Relaxed structures from a DFT study of C at the coincidence interface of Ir(111) with β-Si3N4(0001)

They can include metastable forms and reference structures, such as a clean host or a free molecule. Learned potentials proposed many of the starting structures, and made any amorphous part.

A periodic cell (CIr124N96Si72), relaxed in r2SCAN with the first 67 atoms held:
293
Lattice="13.5935 0 0 -6.7967 11.7723 0 -0.6622 -0.2067 22.9038" pbc="T T T"
Ir -0.175 1.789 1.442
Ir 5.171 1.795 1.435
Ir 10.735 1.868 1.389
Ir 0.954 4.197 1.37
Ir -2.969 6.338 1.383
Ir -3.002 11.196 1.44
Ir -0.253 11.193 1.434
Ir 9.219 4.051 1.47
Ir 7.773 6.46 1.53
Ir -0.32 6.565 1.455
Ir 2.485 6.605 1.521
Ir 5.256 11.116 1.526
Ir -1.621 4.132 1.635
Ir 3.691 4.161 1.587
Ir 6.486 4.155 1.584
Ir -4.312 8.729 1.578
Ir 1.13 8.877 1.57
Ir 3.842 8.855 1.643
Ir -5.702 11.151 1.582
Ir 2.544 11.29 1.57
Ir 2.469 1.737 1.694
Ir 7.839 1.787 1.68
Ir 5.148 6.513 1.658
Ir 6.515 8.815 1.656
Ir -1.596 8.893 1.679
Si 2.797 -0.15 20.997
N 4.523 0.003 20.964
N 11.264 1.145 21
N 2.027 1.412 20.97
N 6.979 1.462 20.963
Si 5.244 1.575 20.997
N 0.154 5.288 21.009
N 8.917 5.367 21.014
N -2.249 8.92 20.965
N 1.953 9.21 21.017
N 6.962 9.413 21.047
Si -1.275 10.36 20.984
Si -1.239 2.528 21.108
Si 9.57 3.732 21.108
N 4.636 4.958 21.062
Si -1.589 5.54 21.111
Si 5.614 6.447 21.135
Si 2.742 7.613 21.112
Si 5.185 9.518 21.121
N -2.284 3.933 21.216
N 4.514 7.858 21.194
N 8.872 -0.081 22.366
Si 10.645 0.282 22.378
Si 7.887 1.444 22.43
Si 1.595 2.211 22.436
N 4.719 2.359 22.413
N 2.426 3.825 22.381
Si 4.23 4.003 22.446
Si 1.222 5.179 22.379
Si 8.481 6.345 22.387
N 6.786 6.453 22.375
N 2.162 6.594 22.355
N -4.546 8.063 22.375
Si -2.733 8.147 22.429
Si -5.604 9.538 22.435
Si 1.342 10.043 22.408
N -0.333 10.408 22.403
N 4.593 10.528 22.363
N -4.419 10.777 22.409
N -0.151 2.511 22.5
N 9.013 2.805 22.5
N -2.12 6.487 22.5
Ir 11.98 1.027 3.636
Ir 1.073 5.688 3.626
Ir 9.272 5.685 3.643
Ir 3.861 0.971 3.741
Ir 6.493 0.97 3.743
Ir 5.146 3.343 3.749
Ir -1.628 10.465 3.735
Ir 1.112 10.451 3.727
Ir 1.07 0.99 3.796
Ir 9.277 1.036 3.809
Ir -0.265 3.349 3.801
Ir 2.427 3.341 3.828
Ir 7.899 3.368 3.789
Ir 10.615 3.364 3.811
Ir -1.614 5.697 3.782
Ir 3.773 5.708 3.782
Ir 6.526 5.683 3.79
Ir -2.971 8.031 3.804
Ir -0.248 8.047 3.769
Ir 7.902 8.025 3.762
Ir 2.438 8.075 3.762
Ir 5.169 8.059 3.825
Ir -4.328 10.391 3.751
Ir 3.832 10.446 3.775
Ir 6.553 10.416 3.804
Ir 7.9 0.224 5.939
Ir -4.362 7.26 5.946
Ir -1.595 7.261 5.944
Ir -0.243 9.63 5.928
Ir -0.29 0.205 6.001
Ir 2.43 0.21 5.972
Ir 5.162 0.208 5.989
Ir 10.624 0.203 5.99
Ir -1.635 2.533 5.973
Ir 1.08 2.55 6.008
Ir 3.807 2.551 5.979
Ir 6.542 2.56 5.972
Ir 9.258 2.581 6.008
Ir -2.986 4.932 5.978
Ir -0.241 4.908 5.966
Ir 2.451 4.928 5.965
Ir 5.15 4.898 5.972
Ir 7.883 4.934 5.991
Ir 1.124 7.276 5.975
Ir 3.796 7.279 6.008
Ir 6.524 7.264 6.018
Ir -5.705 9.623 5.976
Ir -2.994 9.62 5.953
Ir 2.456 9.64 5.959
Ir 5.179 9.627 6.025
Ir -1.601 4.12 8.145
Ir -0.213 6.478 8.126
Ir -1.591 8.818 8.145
Ir 1.089 8.837 8.143
Ir -2.993 11.162 8.133
Ir -0.215 11.213 8.149
Ir -0.28 1.75 8.247
Ir 2.467 1.746 8.228
Ir 5.186 1.777 8.175
Ir 7.901 1.785 8.187
Ir 10.634 1.788 8.224
Ir 1.09 4.142 8.205
Ir 3.793 4.13 8.176
Ir 6.529 4.126 8.183
Ir 9.259 4.158 8.223
Ir -3.07 6.518 8.163
Ir 5.144 6.459 8.184
Ir -4.383 8.841 8.195
Ir 3.778 8.833 8.196
Ir 6.504 8.844 8.227
Ir -5.723 11.215 8.222
Ir 2.461 11.19 8.157
Ir 7.889 6.525 8.266
Ir 5.157 11.167 8.319
Ir 2.401 6.485 8.354
C -1.997 7.649 9.666
Ir -1.637 5.802 10.219
Ir -1.508 10.41 10.197
Ir 9.277 0.988 10.33
Ir 2.44 3.334 10.335
Ir 5.042 7.987 10.335
Ir 1.134 10.364 10.336
Ir 3.914 0.903 10.382
Ir 6.699 0.958 10.436
Ir -0.253 3.262 10.394
Ir 5.202 3.277 10.409
Ir 7.936 3.358 10.417
Ir 10.669 3.427 10.421
Ir 6.518 5.676 10.389
Ir -4.37 10.472 10.355
Ir 11.884 0.934 10.487
Ir 1.157 1.043 10.494
Ir 3.802 5.544 10.477
Ir 9.181 5.811 10.518
Ir 7.772 8.098 10.531
Ir 6.552 10.436 10.501
Ir 1.001 5.598 10.593
Ir 2.276 7.977 10.634
Ir 3.77 10.348 10.66
Ir -3.169 8.313 10.982
N 2.107 9.625 11.948
Si 5.184 1.866 12.412
N 7.003 9.298 12.361
Si 5.232 9.525 12.438
N 4.327 0.239 12.488
N 11.585 1.105 12.509
N 1.693 1.251 12.495
N 6.811 1.34 12.504
Si -1.173 2.596 12.493
Si 9.383 3.771 12.457
N -2.39 3.894 12.508
N 8.981 5.42 12.538
N 0.17 5.461 12.514
Si -1.557 5.555 12.491
Si 5.779 6.316 12.474
Si 3.208 6.906 12.493
N 4.765 7.825 12.466
Si -1.384 10.469 12.464
Si -4.199 11.57 12.458
N 4.251 5.41 12.647
N -2.302 9.006 12.626
Si 1.555 10.224 13.646
N 9.084 0.052 13.672
Si 10.867 0.223 13.78
Si 7.961 1.423 13.774
Si 1.464 2.309 13.819
N 2.204 3.922 13.772
N -4.557 7.88 13.84
Si -5.587 9.301 13.819
N -0.223 10.368 13.78
N -0.236 2.636 13.949
N 4.721 2.656 13.885
N 8.956 2.876 13.877
Si 3.914 4.201 13.889
Si 1.163 5.351 13.877
Si 8.388 6.259 13.883
N -2.076 6.433 13.915
N 2.243 6.755 13.913
Si -2.801 8.035 13.915
N 4.761 10.366 13.879
N -4.577 10.705 13.911
N 6.636 6.34 13.952
N 2.013 9.322 15.145
N 4.521 0.028 15.213
N 11.327 1.058 15.274
N 2.005 1.457 15.275
N 6.998 1.455 15.263
Si 5.238 1.672 15.263
Si -1.258 2.518 15.33
Si 9.522 3.747 15.305
N -2.31 3.939 15.299
N 4.489 5.014 15.338
N 0.187 5.398 15.329
N 8.836 5.374 15.331
Si -1.578 5.557 15.336
Si 5.561 6.42 15.335
Si 2.739 7.699 15.27
N 4.515 7.861 15.254
N -2.253 8.902 15.333
N 7.001 9.294 15.275
Si 5.245 9.481 15.3
Si -1.221 10.35 15.257
Si -4.054 11.611 15.289
Si 1.54 10.168 16.642
N 9.05 0.014 16.666
Si 10.815 0.198 16.701
Si 7.998 1.446 16.692
Si 1.52 2.327 16.714
N 4.754 2.519 16.719
N 9.028 2.892 16.746
N 2.244 3.953 16.729
Si 1.202 5.396 16.737
Si 8.325 6.239 16.748
N 2.221 6.857 16.725
N -4.547 7.863 16.738
Si -2.78 8.047 16.749
Si -5.595 9.296 16.718
N -0.226 10.332 16.686
N 4.749 10.348 16.734
N -4.566 10.748 16.721
N -0.25 2.493 16.76
Si 4.009 4.134 16.754
N -2.057 6.425 16.773
N 6.554 6.413 16.769
N 4.518 0.011 18.117
N 11.324 1.048 18.149
N 2.009 1.452 18.147
N 7.012 1.462 18.137
Si 5.239 1.635 18.143
N 2.018 9.3 18.111
Si -1.228 10.349 18.13
Si -4.048 11.6 18.149
Si -1.242 2.496 18.197
Si 9.543 3.748 18.191
N -2.284 3.932 18.219
N 4.53 4.984 18.194
N 0.207 5.399 18.174
N 8.803 5.361 18.179
Si -1.562 5.553 18.205
Si 5.56 6.434 18.21
Si 2.749 7.681 18.173
N 4.513 7.864 18.198
N -2.261 8.899 18.167
N 6.999 9.319 18.164
Si 5.228 9.486 18.185
N 9.052 0.003 19.612
Si 10.816 0.197 19.585
Si 8.012 1.449 19.571
Si 1.521 2.321 19.584
N -0.251 2.483 19.639
N 4.748 2.498 19.582
N 9.04 2.898 19.635
N 2.255 3.946 19.646
Si 4.037 4.12 19.626
Si 1.203 5.381 19.6
Si 8.32 6.232 19.608
N -2.049 6.415 19.644
N 6.561 6.433 19.637
N 2.25 6.811 19.607
N -4.559 7.86 19.64
Si -2.786 8.033 19.587
Si -5.606 9.314 19.607
Si 1.526 10.146 19.568
N -0.233 10.336 19.561
N 4.728 10.348 19.617
N -4.554 10.739 19.58

A slab (CIr125N96Si72), relaxed in r2SCAN with the first 67 atoms held:
294
Lattice="13.5935 0 0 -6.7967 11.7723 0 0 0 34.08" pbc="T T F"
N 4.512 0.007 15.265
N 11.263 1.143 15.309
N 2.021 1.412 15.267
N 6.974 1.462 15.267
Si 5.238 1.579 15.294
N 4.63 4.959 15.343
N 0.153 5.286 15.309
N 8.916 5.365 15.309
N -2.256 8.92 15.267
N 1.944 9.202 15.343
N 6.962 9.406 15.343
Si -1.286 10.365 15.294
Si -4.009 11.622 15.294
Si -1.24 2.526 15.41
Si 9.57 3.73 15.41
Si -1.59 5.539 15.41
Si 5.612 6.444 15.424
Si 2.74 7.608 15.424
Si 5.184 9.514 15.424
N 11.308 3.931 15.517
N 4.512 7.856 15.495
Si 10.638 0.276 16.682
Si 7.883 1.437 16.733
Si 1.588 2.211 16.733
N 4.718 2.366 16.71
N 2.419 3.825 16.675
Si 4.221 4.007 16.731
Si 1.216 5.178 16.682
Si 8.479 6.34 16.682
N 6.784 6.451 16.665
N 2.16 6.59 16.665
N -4.545 8.058 16.675
Si -2.731 8.146 16.733
Si 7.99 9.528 16.731
Si 1.325 10.032 16.731
N -0.345 10.422 16.71
N 4.593 10.525 16.665
N -4.431 10.778 16.71
N 2.068 11.683 16.675
N -0.155 2.509 16.801
N 9.012 2.798 16.801
N -2.118 6.487 16.801
Ir 4.514 1.592 18.641
Ir 10.074 1.666 18.585
Ir 0.295 3.995 18.585
Ir 9.963 6.134 18.585
Ir -3.658 10.989 18.641
Ir -0.913 10.986 18.641
Ir -0.835 1.588 18.661
Ir 8.554 3.848 18.661
Ir 7.115 6.255 18.73
Ir -0.98 6.359 18.661
Ir 1.825 6.401 18.73
Ir 4.596 10.91 18.73
Ir 11.308 3.931 18.84
Ir 3.032 3.961 18.783
Ir 5.827 3.951 18.783
Ir 8.624 8.521 18.783
Ir 0.473 8.669 18.783
Ir 7.236 10.947 18.783
Ir 1.879 11.084 18.783
Ir 1.815 1.53 18.889
Ir 7.179 1.582 18.889
Ir 4.49 6.31 18.857
Ir 3.184 8.647 18.857
Ir 5.862 8.61 18.857
Ir -2.255 8.682 18.889
N 4.512 0.007 6.501
N 11.309 3.931 6.519
N 4.512 7.856 6.519
N 11.292 1.085 6.721
N 2.058 1.45 6.713
N 6.989 1.412 6.713
N 4.492 5.014 6.718
N 0.189 5.34 6.721
N 8.852 5.369 6.721
N -2.307 8.933 6.713
N 2.061 9.293 6.718
N 6.983 9.259 6.718
Si 2.811 0.054 6.941
Si 5.403 1.457 6.941
Si -1.474 10.283 6.941
Si 12.12 2.436 6.957
Si 9.608 3.977 6.957
Si -1.395 5.381 6.957
Si 5.325 6.362 6.956
Si 2.812 7.899 6.956
Si 5.399 9.306 6.956
N 9.045 0.006 8.084
Si 10.8 0.193 8.062
Si 8.006 1.433 8.055
Si 1.531 2.321 8.055
N 4.71 2.466 8.139
N 2.247 3.933 8.084
Si 4.002 4.121 8.058
Si 1.207 5.36 8.062
Si 8.326 6.241 8.062
N 9.041 7.855 8.084
Si -2.798 8.041 8.055
Si 8.001 9.281 8.058
Si 1.533 10.165 8.058
N -0.255 10.379 8.139
N -4.513 10.722 8.139
N -0.256 2.537 8.156
N 9.087 2.872 8.156
N -2.091 6.386 8.156
N 6.541 6.459 8.157
N 2.288 6.797 8.157
N 4.707 10.311 8.157
N 4.512 0.007 9.528
N 11.335 1.014 9.581
N 1.973 1.447 9.571
N 7.029 1.486 9.571
Si 5.262 1.638 9.603
Si -1.248 2.469 9.624
Si 9.524 3.765 9.624
N 11.309 3.931 9.559
N 4.535 4.943 9.578
N 0.229 5.412 9.581
N 8.77 5.368 9.581
Si -1.536 5.561 9.624
Si 5.549 6.394 9.624
Si 2.728 7.689 9.624
N 4.512 7.856 9.558
N -2.263 8.861 9.571
N 1.978 9.292 9.578
N 7.023 9.331 9.578
Si 5.26 9.484 9.624
Si -1.247 10.314 9.602
Si -4.072 11.614 9.602
N 9.046 0.005 11.026
Si 10.808 0.187 11.015
Si 8.009 1.441 11.005
Si 1.522 2.319 11.005
N -0.25 2.49 11.048
N 4.749 2.501 11.02
N 9.043 2.89 11.048
N 2.247 3.935 11.026
Si 4.01 4.12 11.015
Si 1.208 5.37 11.015
Si 8.316 6.237 11.015
N -2.053 6.414 11.048
N 6.546 6.411 11.046
N 2.244 6.816 11.046
N 9.04 7.854 11.025
Si -2.792 8.035 11.005
Si 7.998 9.288 11.015
Si 1.528 10.158 11.015
N -0.244 10.328 11.02
N 4.746 10.34 11.046
N -4.563 10.738 11.02
N 4.512 0.007 12.428
N 2 1.444 12.444
N 7.012 1.465 12.444
N -2.273 8.886 12.444
N 11.325 1.044 12.458
Si 5.239 1.629 12.451
Si -1.246 2.493 12.494
Si 9.543 3.751 12.494
N 11.309 3.931 12.507
N 4.529 4.974 12.465
N 0.208 5.39 12.458
N 8.8 5.361 12.458
Si -1.558 5.55 12.494
Si 5.557 6.423 12.495
Si 2.749 7.667 12.495
N 4.512 7.856 12.5
N 2.008 9.281 12.465
N 6.999 9.311 12.464
Si 5.23 9.477 12.495
Si -1.243 10.34 12.451
Si -4.052 11.598 12.451
Si 10.815 0.194 13.895
Si 8.011 1.446 13.879
Si 1.517 2.318 13.879
N -0.255 2.484 13.935
N 4.743 2.499 13.878
N 9.041 2.897 13.935
N 2.251 3.941 13.936
Si 4.031 4.121 13.905
Si 1.199 5.372 13.895
Si 8.319 6.228 13.895
N -2.046 6.413 13.935
N 6.559 6.425 13.922
N 2.25 6.797 13.922
N 9.033 7.855 13.936
Si -2.789 8.03 13.879
Si 7.987 9.307 13.905
Si 1.518 10.139 13.905
N -0.243 10.334 13.878
N 4.727 10.344 13.921
N -4.558 10.734 13.878
N 2.252 11.771 13.936
Ir 11.317 0.821 20.843
Ir 0.401 5.488 20.843
Ir 8.613 5.475 20.842
Ir 0.421 0.787 20.996
Ir 3.199 0.765 20.951
Ir 5.829 0.762 20.952
Ir 8.602 0.819 21.021
Ir -0.931 3.141 21.006
Ir 1.762 3.14 21.019
Ir 4.486 3.137 20.956
Ir 9.947 3.149 21.003
Ir 7.239 3.155 20.995
Ir -2.279 5.497 21.005
Ir 3.111 5.494 20.97
Ir 5.865 5.466 20.985
Ir -3.621 7.822 21.02
Ir -0.92 7.838 20.998
Ir 7.251 7.818 20.971
Ir 1.769 7.869 20.986
Ir 4.511 7.85 21.019
Ir -4.985 10.185 20.954
Ir 0.443 10.232 20.954
Ir 3.17 10.241 20.971
Ir 5.899 10.217 20.98
Ir -2.286 10.258 20.952
Ir 1.791 0.001 23.194
Ir 4.512 0.002 23.217
Ir 7.23 0.008 23.179
Ir 9.954 -0.001 23.188
Ir 0.424 2.349 23.2
Ir 11.301 2.348 23.183
Ir 3.148 2.355 23.18
Ir 5.869 2.364 23.194
Ir 8.592 2.372 23.205
Ir -0.917 4.705 23.187
Ir 1.794 4.721 23.189
Ir 4.498 4.708 23.186
Ir 7.222 4.724 23.197
Ir 9.947 4.721 23.184
Ir -2.279 7.063 23.206
Ir 0.452 7.071 23.199
Ir 3.146 7.076 23.19
Ir 5.87 7.054 23.192
Ir 8.579 7.061 23.185
Ir -3.641 9.423 23.174
Ir -0.92 9.421 23.194
Ir 1.797 9.439 23.182
Ir 4.525 9.426 23.197
Ir 7.243 9.415 23.189
Ir 5.868 11.761 23.197
Ir 1.792 1.57 25.409
Ir 4.506 1.572 25.387
Ir 7.227 1.578 25.409
Ir 9.952 1.582 25.39
Ir 12.664 1.57 25.395
Ir 0.419 3.937 25.4
Ir 3.14 3.929 25.392
Ir 5.871 3.931 25.397
Ir 8.592 3.936 25.401
Ir 11.316 3.936 25.413
Ir -0.923 6.281 25.376
Ir 1.778 6.285 25.413
Ir 4.511 6.281 25.399
Ir 7.234 6.277 25.401
Ir 9.963 6.281 25.401
Ir -2.277 8.626 25.421
Ir 0.432 8.627 25.412
Ir 3.156 8.641 25.398
Ir 5.874 8.636 25.397
Ir 8.595 8.63 25.392
Ir -3.638 10.988 25.388
Ir -0.924 10.995 25.389
Ir 1.796 11.001 25.394
Ir 4.512 11 25.397
Ir 7.23 10.993 25.394
Ir 0.437 0.778 27.579
Ir 3.157 0.788 27.572
Ir 5.869 0.796 27.572
Ir 8.588 0.796 27.57
Ir 11.303 0.779 27.572
Ir -0.927 3.085 27.568
Ir 1.796 3.125 27.578
Ir 4.521 3.141 27.557
Ir 7.22 3.139 27.576
Ir 9.944 3.131 27.582
Ir 0.515 5.448 27.647
Ir -2.363 5.452 27.65
Ir 3.168 5.498 27.577
Ir 5.869 5.491 27.573
Ir 8.573 5.501 27.585
Ir 7.222 7.848 27.567
Ir -3.696 7.88 27.566
Ir 1.847 7.882 27.569
Ir 4.522 7.853 27.575
Ir -5.012 10.211 27.557
Ir -2.295 10.223 27.58
Ir 0.448 10.218 27.564
Ir 3.16 10.213 27.565
Ir 5.876 10.211 27.568
Ir -0.927 7.943 27.654
C -0.923 6.281 28.632

A slab (CIr125N96Si72), relaxed in r2SCAN with the first 67 atoms held:
294
Lattice="13.5935 0 0 -6.7967 11.7723 0 0 0 34.08" pbc="T T F"
N 4.512 0.007 15.265
N 11.263 1.143 15.309
N 2.021 1.412 15.267
N 6.974 1.462 15.267
Si 5.238 1.579 15.294
N 4.63 4.959 15.343
N 0.153 5.286 15.309
N 8.916 5.365 15.309
N -2.256 8.92 15.267
N 1.944 9.202 15.343
N 6.962 9.406 15.343
Si -1.286 10.365 15.294
Si -4.009 11.622 15.294
Si -1.24 2.526 15.41
Si 9.57 3.73 15.41
Si -1.59 5.539 15.41
Si 5.612 6.444 15.424
Si 2.74 7.608 15.424
Si 5.184 9.514 15.424
N 11.308 3.931 15.517
N 4.512 7.856 15.495
Si 10.638 0.276 16.682
Si 7.883 1.437 16.733
Si 1.588 2.211 16.733
N 4.718 2.366 16.71
N 2.419 3.825 16.675
Si 4.221 4.007 16.731
Si 1.216 5.178 16.682
Si 8.479 6.34 16.682
N 6.784 6.451 16.665
N 2.16 6.59 16.665
N -4.545 8.058 16.675
Si -2.731 8.146 16.733
Si 7.99 9.528 16.731
Si 1.325 10.032 16.731
N -0.345 10.422 16.71
N 4.593 10.525 16.665
N -4.431 10.778 16.71
N 2.068 11.683 16.675
N -0.155 2.509 16.801
N 9.012 2.798 16.801
N -2.118 6.487 16.801
Ir 4.514 1.592 18.641
Ir 10.074 1.666 18.585
Ir 0.295 3.995 18.585
Ir 9.963 6.134 18.585
Ir -3.658 10.989 18.641
Ir -0.913 10.986 18.641
Ir -0.835 1.588 18.661
Ir 8.554 3.848 18.661
Ir 7.115 6.255 18.73
Ir -0.98 6.359 18.661
Ir 1.825 6.401 18.73
Ir 4.596 10.91 18.73
Ir 11.308 3.931 18.84
Ir 3.032 3.961 18.783
Ir 5.827 3.951 18.783
Ir 8.624 8.521 18.783
Ir 0.473 8.669 18.783
Ir 7.236 10.947 18.783
Ir 1.879 11.084 18.783
Ir 1.815 1.53 18.889
Ir 7.179 1.582 18.889
Ir 4.49 6.31 18.857
Ir 3.184 8.647 18.857
Ir 5.862 8.61 18.857
Ir -2.255 8.682 18.889
N 4.512 0.007 6.501
N 11.309 3.932 6.519
N 4.512 7.856 6.519
N 11.292 1.085 6.722
N 2.058 1.45 6.714
N 6.988 1.412 6.714
N 4.493 5.014 6.718
N 0.189 5.34 6.722
N 8.852 5.369 6.722
N -2.307 8.933 6.714
N 2.061 9.293 6.718
N 6.983 9.259 6.718
Si 2.811 0.054 6.942
Si 5.403 1.458 6.942
Si -1.474 10.283 6.942
Si 12.12 2.436 6.957
Si 9.608 3.977 6.958
Si -1.396 5.381 6.957
Si 5.325 6.362 6.957
Si 2.812 7.899 6.957
Si 5.399 9.306 6.957
N 9.045 0.006 8.084
Si 10.8 0.193 8.062
Si 8.006 1.433 8.055
Si 1.531 2.321 8.055
N 4.71 2.466 8.139
N 2.247 3.933 8.084
Si 4.002 4.121 8.058
Si 1.207 5.36 8.062
Si 8.326 6.241 8.062
N 9.041 7.855 8.084
Si -2.798 8.041 8.055
Si 8.001 9.281 8.058
Si 1.533 10.165 8.058
N -0.254 10.379 8.139
N -4.512 10.722 8.139
N -0.256 2.537 8.156
N 9.087 2.872 8.156
N -2.091 6.386 8.156
N 6.541 6.459 8.157
N 2.288 6.797 8.157
N 4.707 10.311 8.157
N 4.512 0.007 9.529
N 11.335 1.014 9.581
N 1.974 1.448 9.571
N 7.029 1.485 9.571
Si 5.262 1.638 9.603
Si -1.248 2.469 9.625
Si 9.524 3.765 9.625
N 11.309 3.932 9.559
N 4.534 4.943 9.579
N 0.229 5.412 9.581
N 8.77 5.368 9.581
Si -1.536 5.561 9.625
Si 5.549 6.394 9.624
Si 2.728 7.689 9.624
N 4.512 7.856 9.558
N -2.263 8.861 9.571
N 1.979 9.292 9.579
N 7.023 9.331 9.579
Si 5.26 9.484 9.624
Si -1.247 10.314 9.603
Si -4.072 11.614 9.603
N 9.046 0.005 11.026
Si 10.808 0.187 11.015
Si 8.009 1.441 11.005
Si 1.522 2.319 11.005
N -0.25 2.49 11.048
N 4.749 2.501 11.02
N 9.043 2.891 11.048
N 2.247 3.935 11.026
Si 4.01 4.12 11.016
Si 1.208 5.37 11.015
Si 8.316 6.237 11.015
N -2.053 6.414 11.048
N 6.546 6.411 11.047
N 2.243 6.816 11.047
N 9.04 7.854 11.026
Si -2.792 8.035 11.005
Si 7.998 9.288 11.016
Si 1.528 10.158 11.016
N -0.244 10.328 11.02
N 4.746 10.34 11.047
N -4.563 10.738 11.02
N 4.512 0.007 12.428
N 2 1.444 12.445
N 7.012 1.465 12.445
N -2.273 8.886 12.445
N 11.325 1.044 12.459
Si 5.239 1.629 12.451
Si -1.246 2.493 12.494
Si 9.543 3.751 12.494
N 11.309 3.931 12.507
N 4.529 4.974 12.465
N 0.208 5.39 12.459
N 8.8 5.361 12.459
Si -1.558 5.551 12.494
Si 5.557 6.423 12.495
Si 2.749 7.667 12.495
N 4.512 7.856 12.501
N 2.008 9.281 12.465
N 6.999 9.311 12.465
Si 5.23 9.477 12.495
Si -1.243 10.34 12.451
Si -4.052 11.598 12.451
Si 10.815 0.194 13.895
Si 8.011 1.446 13.879
Si 1.517 2.318 13.879
N -0.255 2.484 13.935
N 4.743 2.499 13.879
N 9.041 2.897 13.935
N 2.251 3.941 13.936
Si 4.031 4.121 13.905
Si 1.199 5.372 13.895
Si 8.319 6.228 13.895
N -2.046 6.413 13.935
N 6.559 6.425 13.922
N 2.25 6.797 13.922
N 9.033 7.855 13.936
Si -2.789 8.03 13.879
Si 7.987 9.306 13.905
Si 1.518 10.139 13.905
N -0.243 10.333 13.878
N 4.727 10.344 13.922
N -4.558 10.734 13.878
N 2.252 11.771 13.936
Ir 11.317 0.824 20.845
Ir 0.401 5.486 20.843
Ir 8.618 5.472 20.846
Ir 5.829 0.762 20.949
Ir -4.981 10.185 20.947
Ir 0.424 0.793 21
Ir 3.199 0.765 20.951
Ir 8.603 0.818 21.02
Ir -0.93 3.14 21.008
Ir 1.761 3.139 21.019
Ir 4.485 3.136 20.956
Ir 9.95 3.148 21.005
Ir 7.24 3.154 20.994
Ir -2.277 5.495 21.007
Ir 3.107 5.489 20.975
Ir 5.866 5.464 20.978
Ir -3.616 7.822 21.022
Ir -0.919 7.837 20.997
Ir 4.51 7.85 21.019
Ir 7.254 7.817 20.971
Ir 1.767 7.868 20.986
Ir 0.444 10.231 20.955
Ir 3.17 10.243 20.965
Ir 5.9 10.219 20.982
Ir -2.285 10.257 20.952
Ir 4.513 0.003 23.214
Ir 7.23 0.009 23.176
Ir 0.421 2.352 23.21
Ir 3.149 2.354 23.179
Ir 5.869 2.362 23.194
Ir 8.592 2.372 23.203
Ir 11.306 2.35 23.194
Ir -0.915 4.709 23.193
Ir 1.795 4.723 23.198
Ir 4.5 4.708 23.184
Ir 7.222 4.724 23.193
Ir 9.947 4.723 23.191
Ir -2.274 7.058 23.213
Ir 0.451 7.068 23.205
Ir 3.152 7.081 23.178
Ir 5.871 7.054 23.187
Ir 8.576 7.064 23.173
Ir -3.639 9.417 23.176
Ir -0.919 9.42 23.195
Ir 1.797 9.433 23.183
Ir 4.527 9.425 23.188
Ir 7.244 9.414 23.18
Ir -5.006 11.771 23.194
Ir 3.16 11.77 23.186
Ir 5.867 11.755 23.181
Ir 1.787 1.57 25.414
Ir 4.506 1.572 25.384
Ir 7.228 1.578 25.405
Ir 9.958 1.581 25.393
Ir 12.667 1.572 25.399
Ir 0.423 3.932 25.4
Ir 3.142 3.93 25.396
Ir 5.872 3.931 25.393
Ir 8.593 3.935 25.402
Ir 11.315 3.931 25.406
Ir -0.921 6.272 25.41
Ir 1.789 6.279 25.407
Ir 4.514 6.283 25.395
Ir 7.235 6.279 25.396
Ir 9.955 6.275 25.396
Ir -2.28 8.633 25.415
Ir 0.438 8.632 25.405
Ir 3.158 8.639 25.394
Ir 5.876 8.636 25.392
Ir 8.596 8.628 25.389
Ir -3.639 10.987 25.384
Ir -0.923 10.997 25.384
Ir 1.8 11 25.388
Ir 4.515 10.996 25.396
Ir 7.23 10.989 25.394
Ir 0.436 0.782 27.576
Ir 3.159 0.778 27.572
Ir 5.87 0.785 27.566
Ir 8.588 0.785 27.57
Ir 11.303 0.784 27.569
Ir 1.847 3.107 27.573
Ir 4.522 3.147 27.557
Ir 7.219 3.145 27.575
Ir 9.892 3.111 27.575
Ir 3.16 5.499 27.568
Ir 5.872 5.492 27.572
Ir 8.586 5.498 27.574
Ir -3.643 7.851 27.569
Ir -0.924 7.917 27.575
Ir 1.799 7.854 27.57
Ir 4.526 7.857 27.569
Ir 7.221 7.854 27.561
Ir -5.005 10.204 27.554
Ir -2.29 10.215 27.573
Ir 0.444 10.212 27.555
Ir 3.156 10.205 27.563
Ir 5.877 10.194 27.566
Ir -0.93 3.034 27.695
Ir -2.377 5.546 27.7
Ir 0.535 5.551 27.703
C -0.919 4.711 28.629
